Relaxed crystal structures

NdHf4N6 (Cmcm), relaxed in r2SCAN:
{"group": "Cmcm", "cell": {"a": 3.203, "b": 10.639, "c": 16.439}, "sites": [["Nd", "4c", 0, 0.1492, 0.25], ["Hf", "8f", 0, 0.1056, 0.6361], ["Hf", "8f", 0, 0.3696, 0.5469], ["N", "4a", 0, 0, 0], ["N", "4c", 0, 0.8204, 0.25], ["N", "8f", 0, 0.2701, 0.0815], ["N", "8f", 0, 0.4679, 0.6549]]}

TbHfN2 (R-3m), relaxed in r2SCAN:
{"group": "R-3m", "cell": {"a": 3.302, "c": 16.5}, "sites": [["Tb", "3a", 0, 0, 0], ["Hf", "3b", 0, 0, 0.5], ["N", "6c", 0, 0, 0.2409]]}

TbHfON (R3m), relaxed in r2SCAN:
{"group": "R3m", "cell": {"a": 3.28, "c": 16.65}, "sites": [["Tb", "3a", 0, 0, 0], ["Hf", "3a", 0, 0, 0.5123], ["N", "3a", 0, 0, 0.2427], ["O", "3a", 0, 0, 0.7659]]}
